Relaxed structures: InAs/InAs0.5625P0.4375 on GaSb(001)

Each layer is strained to the substrate's lattice, and an alloy is one quasirandom cell.

A superlattice of the two layers (As39In48P9), relaxed in r2SCAN:
96
Lattice="8.6394 0 0 0 8.6394 0 0 0 35.7917" pbc="T T T"
In 4.329 4.355 0.746
In 8.63 4.324 0.771
In 0.002 8.635 0.789
In 4.318 8.605 0.764
As 2.167 4.326 2.264
As 6.473 4.327 2.282
As 2.167 8.632 2.287
As 6.473 8.633 2.286
In 2.168 2.164 3.782
In 6.472 2.16 3.787
In 2.161 6.474 3.796
In 6.479 6.479 3.801
As 0.001 2.161 5.292
As 4.319 2.161 5.307
As 0.002 6.478 5.308
As 4.319 6.478 5.311
In 0.001 0.003 6.813
In 4.319 0.001 6.818
In 0.001 4.316 6.815
In 4.32 4.319 6.82
As 2.159 0.001 8.329
As 6.481 0.001 8.328
As 2.159 4.319 8.329
As 6.481 4.319 8.328
In 2.16 2.16 9.84
In 6.48 2.161 9.841
In 2.16 6.479 9.839
In 6.48 6.479 9.84
As 0.001 2.162 11.351
As 4.319 2.162 11.351
As 0.001 6.478 11.351
As 4.319 6.478 11.354
In 0 0 12.857
In 4.321 0.002 12.86
In 0.004 4.319 12.865
In 4.316 4.318 12.868
As 2.158 0.004 14.367
As 6.482 0.004 14.369
As 2.158 4.316 14.389
As 6.482 4.316 14.372
In 2.15 2.149 15.898
In 6.491 2.159 15.888
In 2.161 6.491 15.883
In 6.479 6.48 15.873
As 4.325 2.149 17.389
As 8.635 2.15 17.42
As 4.325 6.49 17.388
As 8.635 6.491 17.388
In 4.358 0 18.917
In 0.003 4.335 18.899
In 4.318 4.318 18.878
In 8.599 8.624 18.937
As 2.169 4.329 20.404
As 6.472 4.328 20.385
As 2.167 8.63 20.4
P 6.47 8.63 20.382
In 6.476 2.115 21.826
In 2.162 2.157 21.895
In 2.204 6.483 21.928
In 6.439 6.522 21.858
P 4.347 6.487 23.349
As 4.344 2.154 23.368
As 8.613 2.153 23.365
As 8.616 6.486 23.357
In 4.374 4.373 24.812
In 4.368 8.588 24.823
In 8.583 4.324 24.862
In 8.589 8.635 24.873
As 2.174 4.335 26.292
P 6.462 4.335 26.305
As 2.174 8.624 26.293
P 6.462 8.625 26.307
In 6.433 2.16 27.695
In 6.475 6.479 27.739
In 2.211 2.155 27.773
In 2.162 6.486 27.817
P 4.347 2.152 29.192
As 8.617 2.153 29.191
P 4.343 6.486 29.187
P 8.614 6.488 29.183
In 4.335 4.322 30.582
In 8.627 4.372 30.629
In 4.37 8.635 30.613
In 8.586 8.588 30.661
As 2.177 4.339 32.095
As 6.464 4.336 32.123
As 2.174 8.621 32.088
P 6.462 8.62 32.111
In 6.477 2.112 33.545
In 2.161 2.156 33.57
In 2.22 6.484 33.63
In 6.421 6.524 33.604
As 4.326 2.152 35.07
As 8.632 2.151 35.066
P 4.327 6.489 35.094
As 8.633 6.488 35.06
